Crystal record: Rb3Li3ZnCd2S6 (F222)

This crystal was modelled from RbLiCdS2 (I-4m2; itself a constructed crystal) by replacing 33.3% of the Cd by Zn in an ordered pattern.

Method
We optimised the atoms and lattice with plane-wave HSE06 in VASP, keeping the symmetry. We then ran G0W0@HSE06 (VASP) on the result.

Computing times, on virtual CPUs of a shared AMD EPYC server
Method | k-points | One run
HSE06 (VASP) | 2×2×2 | 5.3 min on 8 CPUs
r2SCAN (VASP) | 5×5×5 | 4.9 min on 16 CPUs
G0W0@HSE06 (VASP) | 2×2×2 | 65 min on 16 CPUs
evGW0@r2SCAN (VASP) | 2×2×2 | 40 min on 16 CPUs
One run is the wall time to compute the 15-atom cell from scratch, at fixed geometry with those k-points, plus any analysis of its bands, orbitals and charges, which differs between methods. Semilocal runs correct the energies, forces and stresses of HSE06 (VASP) for a coarse k-mesh, and a single run's time leaves them out.

The G0W0@HSE06 gap is rough, as its basis and k-mesh aren't fully converged. The formation energy's elemental references include the S8 molecule. The HSE06 k-mesh is coarse, which can put its gap about 0.1 eV off.

Structure
The crystal is orthorhombic (F222). Its primitive cell in POSCAR format:
Rb3Li3ZnCd2S6
1.0
-4.1377 -4.1377 0
2.0689 2.0689 6.9361
-8.2846 4.1469 0
Li S Rb Zn Cd
3 6 3 1 2
Direct
0.0833 0.5 0.8333
0.4185 0.5 0.163
0.7482 0.5 0.5037
0.3675 0.6972 0.9903
0.687 0.7074 0.3333
0.9964 0.6972 0.6764
0.3272 0.3028 0.6764
0.6423 0.3028 0.9903
0.9796 0.2926 0.3333
0.0015 0 0.997
0.3333 0 0.3333
0.6651 0 0.6697
0.5833 0.5 0.8333
0.919 0.5 0.1621
0.2477 0.5 0.5046

Stability
At 0 K, the machine-learned potential PET-MAD-S 1.6 finds no imaginary vibration in a supercell of 60 atoms.

Properties
Method | Band gap (eV) | Formation energy (eV/atom) | Volume per atom (Å³)
HSE06 | 3.23 | −1.177 | 23.79
G0W0@HSE06 | 3.95 | n/a | n/a

In HSE06 the gap is direct in this ordered cell; the valence edge is mainly S p; the conduction edge is mainly S s and Cd s. The self-consistent evGW0@r2SCAN in the program VASP gives a band gap of 3.94 eV. LDA in the program VASP disagrees on the band gap, giving 1.90 eV. PBEsol in the program Quantum ESPRESSO disagrees on the band gap, giving 2.10 eV. The hybrid DD-r2SCANH in the program VASP has no result, as it needs a permittivity, and no sound one was reached.